Relaxed structures: Fe6Ga2N

In Fe6Ga2N, one N atom in 4 was replaced by O or S. All runs used one cell of 36 atoms, in which the atoms and the lattice relaxed.

O substituting for N in Fe6Ga2N (P4/mmm), 1 in 4, spin-polarized, relaxed in r2SCAN:
{"group": "I4/mmm", "cell": {"a": 7.536, "c": 14.899}, "sites": [["Fe", "4e", 0, 0, 0.1414], ["Fe", "4e", 0, 0, 0.3635], ["Fe", "8g", 0, 0.5, 0.1362], ["Fe", "8i", 0, 0.2541, 0], ["Fe", "8j", 0, 0.2497, 0.5], ["Fe", "16n", 0, 0.2511, 0.2501], ["Ga", "16m", 0.2493, 0.2493, 0.3691], ["N", "2b", 0, 0, 0.5], ["N", "4c", 0, 0.5, 0], ["O", "2a", 0, 0, 0]]}

O substituting for N in Fe6Ga2N (P4/mmm), 1 in 4, spin-polarized, relaxed in PBEsol:
{"group": "I4/mmm", "cell": {"a": 7.434, "c": 14.064}, "sites": [["Fe", "4e", 0, 0, 0.1372], ["Fe", "4e", 0, 0, 0.3667], ["Fe", "8g", 0, 0.5, 0.1334], ["Fe", "8i", 0, 0.2541, 0], ["Fe", "8j", 0, 0.2492, 0.5], ["Fe", "16n", 0, 0.2512, 0.2503], ["Ga", "16m", 0.2493, 0.2493, 0.3726], ["N", "2b", 0, 0, 0.5], ["N", "4c", 0, 0.5, 0], ["O", "2a", 0, 0, 0]]}

S substituting for N in Fe6Ga2N (P4/mmm), 1 in 4, spin-polarized, relaxed in r2SCAN:
{"group": "I4/mmm", "cell": {"a": 7.725, "c": 14.613}, "sites": [["Fe", "4e", 0, 0, 0.1499], ["Fe", "4e", 0, 0, 0.3615], ["Fe", "8g", 0, 0.5, 0.1376], ["Fe", "8i", 0, 0.268, 0], ["Fe", "8j", 0, 0.2476, 0.5], ["Fe", "16n", 0, 0.2527, 0.2511], ["Ga", "16m", 0.2498, 0.2498, 0.1315], ["N", "2b", 0, 0, 0.5], ["N", "4c", 0, 0.5, 0], ["S", "2a", 0, 0, 0]]}

S substituting for N in Fe6Ga2N (P4/mmm), 1 in 4, spin-polarized, relaxed in PBEsol:
{"group": "I4/mmm", "cell": {"a": 7.598, "c": 13.753}, "sites": [["Fe", "4e", 0, 0, 0.1491], ["Fe", "4e", 0, 0, 0.3636], ["Fe", "8g", 0, 0.5, 0.1362], ["Fe", "8i", 0, 0.2642, 0], ["Fe", "8j", 0, 0.2481, 0.5], ["Fe", "16n", 0, 0.2531, 0.2515], ["Ga", "16m", 0.2496, 0.2496, 0.3728], ["N", "2b", 0, 0, 0.5], ["N", "4c", 0, 0.5, 0], ["S", "2a", 0, 0, 0]]}
